Relaxed point defects in Hf5CN4 (R-3m)

Each is one defect in a periodic cell, named by the atoms that it adds and removes. Nearby atoms may have rearranged, and its site needn't be the most stable one. Unless it was free, the lattice is the bulk crystal's, which may come from another functional.

In in place of one Hf atom (C9Hf44InN36), relaxed in r2SCAN:
90
Lattice="4.8312 8.3678 0 -9.6623 0 0 0 -1.8595 13.1123" pbc="T T T"
Hf -4.831 2.798 0.007
N -8.05 0.929 1.303
N -4.831 0.923 1.299
N -1.612 0.929 1.303
N -6.451 3.716 1.312
N -3.211 3.716 1.312
N 0 3.722 1.302
N -4.831 6.516 1.316
N -1.607 6.508 1.303
N 1.607 6.508 1.303
Hf -6.413 1.858 2.588
Hf -3.249 1.858 2.588
In 0 1.86 2.647
Hf -4.831 4.643 2.593
Hf -1.622 4.667 2.586
Hf 1.622 4.667 2.586
Hf -3.208 7.42 2.589
Hf 0 7.444 2.592
Hf 3.208 7.42 2.589
N -6.449 0.002 3.874
N -3.213 0.002 3.874
N 0 -0.037 3.878
N -4.831 2.797 3.886
N -1.64 2.808 3.877
N 1.64 2.808 3.877
N -3.225 5.577 3.883
N 0 5.573 3.871
N 3.225 5.577 3.883
Hf -8.042 0.923 5.277
Hf -4.831 0.928 5.256
Hf -1.621 0.923 5.277
Hf -6.427 3.725 5.276
Hf -3.236 3.725 5.276
Hf 0 3.733 5.281
Hf -4.831 6.491 5.276
Hf -1.608 6.507 5.261
Hf 1.608 6.507 5.261
C 0 1.859 6.546
C -8.053 -0.928 6.556
C -4.831 -0.929 6.56
C -1.609 -0.928 6.556
C -6.443 1.86 6.559
C -3.219 1.86 6.559
C -4.831 4.649 6.572
C -1.611 4.647 6.557
C 1.611 4.647 6.557
Hf 0 5.583 7.847
Hf -6.439 0 7.853
Hf -3.223 0 7.853
Hf 0 0.005 7.858
Hf -4.831 2.786 7.857
Hf -1.607 2.789 7.854
Hf 1.607 2.789 7.854
Hf -3.217 5.581 7.856
Hf 3.217 5.581 7.856
N -8.045 0.929 9.231
N -4.831 0.931 9.236
N -1.617 0.929 9.231
N -6.437 3.719 9.239
N -3.225 3.719 9.239
N 0 3.722 9.237
N -4.831 6.503 9.237
N -1.61 6.508 9.241
N 1.61 6.508 9.241
Hf -8.064 -0.923 10.522
Hf -4.831 -0.924 10.514
Hf -1.599 -0.923 10.522
Hf 0 1.85 10.523
Hf -6.449 1.859 10.522
Hf -3.213 1.859 10.522
Hf -1.615 4.642 10.519
Hf 1.615 4.642 10.519
Hf -4.831 4.655 10.53
N -6.435 -0.008 11.802
N -3.227 -0.008 11.802
N 0 0 11.81
N -4.831 2.785 11.79
N -1.606 2.797 11.804
N 1.606 2.797 11.804
N -3.209 5.581 11.801
N 0 5.583 11.774
N 3.209 5.581 11.801
Hf -8.047 0.935 13.088
Hf -1.615 0.935 13.088
Hf -6.433 3.716 13.111
Hf -3.23 3.716 13.111
Hf 0 3.746 13.092
Hf -4.831 6.499 13.085
Hf -1.588 6.494 13.095
Hf 1.588 6.494 13.095
